Relaxed crystal structures

Mg4Pt4GeSb3 (P-43m), relaxed in r2SCAN+rVV10:
{"group": "P-43m", "cell": {"a": 6.214}, "sites": [["Ge", "1a", 0, 0, 0], ["Sb", "3c", 0, 0.5, 0.5], ["Mg", "1b", 0.5, 0.5, 0.5], ["Mg", "3d", 0.5, 0, 0], ["Pt", "4e", 0.2438, 0.2438, 0.2438]]}

Mg4Pd4GeSb3 (P-43m), relaxed in r2SCAN+rVV10:
{"group": "P-43m", "cell": {"a": 6.214}, "sites": [["Ge", "1a", 0, 0, 0], ["Sb", "3c", 0, 0.5, 0.5], ["Mg", "1b", 0.5, 0.5, 0.5], ["Mg", "3d", 0.5, 0, 0], ["Pd", "4e", 0.2427, 0.2427, 0.2427]]}

Mg4Ni4GeSb3 (P-43m), relaxed in r2SCAN+rVV10:
{"group": "P-43m", "cell": {"a": 5.952}, "sites": [["Ge", "1a", 0, 0, 0], ["Sb", "3c", 0, 0.5, 0.5], ["Mg", "1b", 0.5, 0.5, 0.5], ["Mg", "3d", 0.5, 0, 0], ["Ni", "4e", 0.2443, 0.2443, 0.2443]]}

Li2Mg4Pd4GeSb3 (Cmm2), relaxed in r2SCAN+rVV10:
{"group": "Cmm2", "cell": {"a": 8.864, "b": 8.87, "c": 6.381}, "sites": [["Ge", "2a", 0, 0, 0], ["Sb", "2b", 0, 0.5, -0.0134], ["Sb", "4c", 0.25, 0.25, 0.4844], ["Mg", "2b", 0, 0.5, 0.4704], ["Mg", "2a", 0, 0, 0.4558], ["Mg", "4c", 0.25, 0.25, 0.008], ["Pd", "4d", 0.2457, 0, 0.2277], ["Pd", "4e", 0, 0.2375, 0.7442], ["Li", "4d", 0.2328, 0, 0.7494]]}

LiMg4Pd4GeSb3 (R3m), relaxed in r2SCAN+rVV10:
{"group": "R3m", "cell": {"a": 8.857, "c": 10.83}, "sites": [["Ge", "3a", 0, 0, 0], ["Sb", "9b", 0.4994, 0.5006, -0.0066], ["Mg", "3a", 0, 0, 0.4888], ["Mg", "9b", 0.5067, 0.4933, 0.4956], ["Pd", "3a", 0, 0, 0.2398], ["Pd", "9b", 0.8401, 0.1599, 0.9123], ["Li", "3a", 0, 0, 0.7588]]}

LiMg4Pd4GeSb3 (R3m), relaxed in PBEsol:
{"group": "R3m", "cell": {"a": 8.852, "c": 10.817}, "sites": [["Ge", "3a", 0, 0, 0], ["Sb", "9b", 0.4993, 0.5007, -0.0068], ["Mg", "3a", 0, 0, 0.4894], ["Mg", "9b", 0.5064, 0.4936, 0.4956], ["Pd", "3a", 0, 0, 0.2402], ["Pd", "9b", 0.8396, 0.1604, 0.9121], ["Li", "3a", 0, 0, 0.7586]]}

YMg3Pd4GeSb3 (P-43m), relaxed in r2SCAN+rVV10:
{"group": "P-43m", "cell": {"a": 6.3}, "sites": [["Ge", "1a", 0, 0, 0], ["Sb", "3c", 0, 0.5, 0.5], ["Y", "1b", 0.5, 0.5, 0.5], ["Mg", "3d", 0.5, 0, 0], ["Pd", "4e", 0.2358, 0.2358, 0.2358]]}

Li5MgPd3GeSb2 (Imm2), relaxed in r2SCAN+rVV10:
{"group": "Imm2", "cell": {"a": 4.409, "b": 13.3, "c": 6.311}, "sites": [["Ge", "2a", 0, 0, 0], ["Sb", "4d", 0, 0.3344, 0.0045], ["Mg", "2a", 0, 0, 0.5042], ["Li", "4d", 0, 0.3279, 0.5038], ["Pd", "4d", 0, 0.1579, 0.2397], ["Pd", "2b", 0, 0.5, 0.2729], ["Li", "4d", 0, 0.1631, 0.7767], ["Li", "2b", 0, 0.5, 0.7136]]}

Mg4Pd3CuGeSb3 (R3m), relaxed in r2SCAN+rVV10:
{"group": "R3m", "cell": {"a": 8.72, "c": 10.762}, "sites": [["Ge", "3a", 0, 0, 0], ["Sb", "9b", 0.4962, 0.5038, -0.0062], ["Mg", "3a", 0, 0, 0.4978], ["Mg", "9b", 0.5003, 0.4997, 0.4931], ["Cu", "3a", 0, 0, 0.2391], ["Pd", "9b", 0.8384, 0.1616, 0.9138]]}

LiMg3Pd3GeSb2 (Imm2), relaxed in r2SCAN+rVV10:
{"group": "Imm2", "cell": {"a": 4.387, "b": 13.087, "c": 6.366}, "sites": [["Ge", "2a", 0, 0, 0], ["Sb", "4d", 0, 0.3319, 0.0184], ["Mg", "2a", 0, 0, 0.5501], ["Mg", "4d", 0, 0.3244, 0.5001], ["Pd", "4d", 0, 0.1517, 0.2558], ["Pd", "2b", 0, 0.5, 0.2909], ["Li", "2b", 0, 0.5, 0.7405]]}

LiMg4Pd4GeSb3 (Pmm2), relaxed in r2SCAN+rVV10:
{"group": "Pmm2", "cell": {"a": 4.393, "b": 8.817, "c": 6.313}, "sites": [["Ge", "1a", 0, 0, 0], ["Sb", "2h", 0.5, 0.246, 0.5122], ["Sb", "1b", 0, 0.5, 0.0085], ["Mg", "1a", 0, 0, 0.5446], ["Mg", "2h", 0.5, 0.2628, 0.0002], ["Mg", "1b", 0, 0.5, 0.4935], ["Pd", "2g", 0, 0.2323, 0.2518], ["Pd", "1c", 0.5, 0, 0.7934], ["Pd", "1d", 0.5, 0.5, 0.7435], ["Li", "1c", 0.5, 0, 0.2383]]}

LiMg4Pd4GeSb3 (Pmm2), relaxed in r2SCAN+rVV10:
{"group": "Pmm2", "cell": {"a": 4.355, "b": 8.669, "c": 6.515}, "sites": [["Ge", "1a", 0, 0, 0], ["Sb", "2h", 0.5, 0.2482, 0.5206], ["Sb", "1b", 0, 0.5, -0.0062], ["Mg", "1a", 0, 0, 0.5441], ["Mg", "2h", 0.5, 0.2617, 0.0143], ["Mg", "1b", 0, 0.5, 0.4607], ["Pd", "2g", 0, 0.2296, 0.2563], ["Pd", "1c", 0.5, 0, 0.7946], ["Li", "1d", 0.5, 0.5, 0.7432], ["Pd", "1c", 0.5, 0, 0.2369]]}

LiMg4Pd4GeSb3 (R3m), relaxed in r2SCAN+rVV10:
{"group": "R3m", "cell": {"a": 4.414, "c": 43.452}, "sites": [["Ge", "3a", 0, 0, 0], ["Sb", "3a", 0, 0, 0.2532], ["Sb", "3a", 0, 0, 0.5023], ["Sb", "3a", 0, 0, 0.7524], ["Pd", "3a", 0, 0, 0.0612], ["Pd", "3a", 0, 0, 0.3181], ["Pd", "3a", 0, 0, 0.5646], ["Pd", "3a", 0, 0, 0.8142], ["Mg", "3a", 0, 0, 0.1262], ["Mg", "3a", 0, 0, 0.3798], ["Mg", "3a", 0, 0, 0.6258], ["Mg", "3a", 0, 0, 0.8768], ["Li", "3a", 0, 0, 0.6877]]}
